Relaxed structures from a DFT study of the hcp Ru(0001) / 7 B atoms per nm² / hcp Ru(0001) junction

They can include metastable forms and reference structures, such as a clean host or a free molecule. Learned potentials proposed many of the starting structures, and made any amorphous part.

One of the parted halves (B2Ru45), relaxed in r2SCAN with the first 18 atoms held:
47
Lattice="8.1127 0 0 -4.0563 7.0258 0 0 0 33" pbc="T T F"
Ru 0 1.561 6.5
Ru 2.704 1.561 6.5
Ru 5.408 1.561 6.5
Ru -1.352 3.903 6.5
Ru 1.352 3.903 6.5
Ru 4.056 3.903 6.5
Ru -2.704 6.245 6.5
Ru 0 6.245 6.5
Ru 2.704 6.245 6.5
Ru 0 0 8.631
Ru 2.704 0 8.631
Ru 5.408 0 8.631
Ru -1.352 2.342 8.631
Ru 1.352 2.342 8.631
Ru 4.056 2.342 8.631
Ru -2.704 4.684 8.631
Ru 0 4.684 8.631
Ru 2.704 4.684 8.631
Ru -1.35 3.9 10.732
Ru -2.704 6.246 10.732
Ru 0 1.56 10.762
Ru 2.705 1.56 10.77
Ru 5.408 1.558 10.765
Ru 1.353 3.902 10.769
Ru 4.057 3.901 10.762
Ru 0.004 6.246 10.77
Ru 2.703 6.244 10.765
Ru 5.411 0.001 12.908
Ru 1.347 2.338 12.886
Ru 4.055 2.343 12.922
Ru -1.35 2.352 12.911
Ru -2.687 4.692 12.863
Ru -0.011 4.677 12.898
Ru 2.705 4.681 12.919
Ru -4.045 7.02 12.909
Ru -1.362 7.018 12.899
Ru -1.395 3.916 14.946
Ru -2.711 6.198 14.946
Ru -0.075 1.517 15.025
Ru 2.785 1.466 15.04
Ru 5.44 1.553 14.966
Ru 4.055 3.905 15.045
Ru 1.316 4.017 15.039
Ru -0.005 6.24 14.956
Ru 2.714 6.271 14.963
B 1.294 2.307 16.267
B 2.739 3.137 16.348

One of the parted halves (B2Ru45), relaxed in r2SCAN with the first 18 atoms held:
47
Lattice="8.1127 0 0 -4.0563 7.0258 0 0 0 33" pbc="T T F"
Ru -0.001 0.007 23.945
Ru 2.703 0.007 23.945
Ru 5.407 0.007 23.945
Ru -1.353 2.349 23.945
Ru 1.351 2.349 23.945
Ru 4.055 2.349 23.945
Ru -2.705 4.691 23.945
Ru -0.001 4.691 23.945
Ru 2.703 4.691 23.945
Ru 1.351 0.788 26.076
Ru 4.055 0.788 26.076
Ru 6.76 0.788 26.076
Ru -0.001 3.13 26.076
Ru 2.703 3.13 26.076
Ru 5.407 3.13 26.076
Ru -1.353 5.472 26.076
Ru 1.351 5.472 26.076
Ru 4.055 5.472 26.076
B -0.001 0.009 16.427
B 0 4.692 16.403
Ru 1.434 0.838 17.562
Ru 4.055 0.827 17.619
Ru 6.676 0.838 17.562
Ru -0.001 3.073 17.565
Ru 2.737 3.113 17.622
Ru 5.374 3.113 17.622
Ru 4.055 5.378 17.563
Ru -1.404 5.501 17.567
Ru 1.402 5.501 17.567
Ru -0.001 4.692 19.621
Ru -0.001 0.008 19.685
Ru 2.711 0.009 19.679
Ru 5.4 0.01 19.68
Ru 4.056 2.349 19.668
Ru -1.357 2.357 19.68
Ru 1.356 2.356 19.681
Ru -2.702 4.684 19.682
Ru 2.7 4.684 19.682
Ru 1.357 0.792 21.808
Ru 4.055 0.782 21.831
Ru 6.754 0.792 21.808
Ru -0.001 3.131 21.825
Ru 2.697 3.135 21.831
Ru 5.414 3.135 21.831
Ru -1.354 5.475 21.826
Ru 1.353 5.475 21.826
Ru 4.055 5.467 21.808
